Relaxed structures: Zn0.4375Cd0.5625Se/Cd0.6875Mg0.3125S0.875Se0.125 on InP(001)

Each layer is strained to the substrate's lattice, and an alloy is one quasirandom cell.

A superlattice of the two layers (Cd32Mg6S21Se27Zn10), relaxed in r2SCAN:
96
Lattice="8.3226 0 0 0 8.3226 0 0 0 35.0259" pbc="T T T"
Zn 0.035 0.024 0.677
Cd 4.119 0.024 0.717
Zn 0.026 4.137 0.682
Cd 4.129 4.132 0.762
Se 6.361 0.002 2.074
Se 6.375 4.163 2.128
Se 1.954 0.096 2.194
Se 1.938 4.052 2.232
Zn 2.001 2.054 3.664
Cd 6.299 2.061 3.701
Cd 2.019 6.25 3.689
Cd 6.316 6.266 3.696
Se 4.027 2.075 5.051
Se 0.121 1.958 5.232
Se 4.165 6.239 5.204
Se 0.006 6.36 5.376
Cd 4.108 0.047 6.746
Cd 0.036 4.115 6.726
Cd 4.098 4.105 6.738
Zn 0.036 0.042 6.768
Se 6.35 0.124 8.159
Se 1.956 0.002 8.293
Se 6.243 4.046 8.262
Se 2.052 4.162 8.397
Zn 2.017 2.055 9.671
Zn 6.319 2.057 9.661
Zn 2.007 6.27 9.678
Cd 6.317 6.274 9.664
Se 4.168 2.044 10.865
Se 4.047 6.26 10.999
Se 0.005 2.072 11.116
Se 0.119 6.249 11.244
Zn 0.033 0.04 12.542
Cd 4.121 0.042 12.544
Zn 0.036 4.121 12.524
Cd 4.106 4.103 12.486
Se 6.345 0.01 13.932
Se 6.332 4.153 13.892
Se 1.972 0.123 14.049
Se 1.974 4.026 14.036
Zn 2.049 2.07 15.525
Cd 6.262 2.096 15.532
Cd 2.065 6.238 15.476
Cd 6.265 6.23 15.498
Se 0.111 2.068 17.01
Se 4.041 2.121 16.974
Se 4.157 6.205 17.073
Se 0.009 6.264 17.099
Cd 4.145 0.031 18.603
Cd 0.074 4.142 18.616
Mg 4.068 4.139 18.554
Cd 0.012 0.032 18.678
Se 6.17 4.139 20.007
S 2.093 0.006 20.119
S 6.229 0.021 20.088
S 2.154 4.161 20.058
Cd 2.077 2.102 21.545
Cd 2.072 6.227 21.542
Cd 6.256 2.054 21.605
Cd 6.263 6.269 21.556
S 0.024 2.143 23.044
S 4.146 2.08 23.004
S 0.009 6.189 23.04
S 4.162 6.244 22.979
Cd 0.02 0.007 24.439
Mg 0.014 4.164 24.431
Cd 4.15 4.174 24.433
Cd 4.149 8.312 24.423
S 6.296 4.11 25.79
S 2.03 4.177 25.843
S 6.231 0.045 25.861
S 2.1 8.314 25.907
Mg 2.158 2.097 27.147
Mg 6.165 2.1 27.174
Mg 2.099 6.233 27.192
Cd 6.23 6.216 27.225
Se 0.008 2.067 28.501
S 0.075 6.257 28.542
S 4.152 2.142 28.572
S 4.092 6.19 28.613
Cd 4.159 0.012 30.016
Cd 0.066 4.204 30.012
Mg 4.096 4.159 29.98
Cd 0.004 8.28 30.057
S 2.145 4.171 31.447
Se 6.195 4.189 31.443
S 2.084 8.315 31.496
S 6.243 8.299 31.496
Cd 2.04 2.097 32.907
Cd 2.054 6.227 32.939
Cd 6.3 2.047 32.959
Cd 6.293 6.278 33.04
S 4.153 2.088 34.299
S 4.138 6.231 34.37
S 0.026 2.085 34.474
S 0.051 6.238 34.524
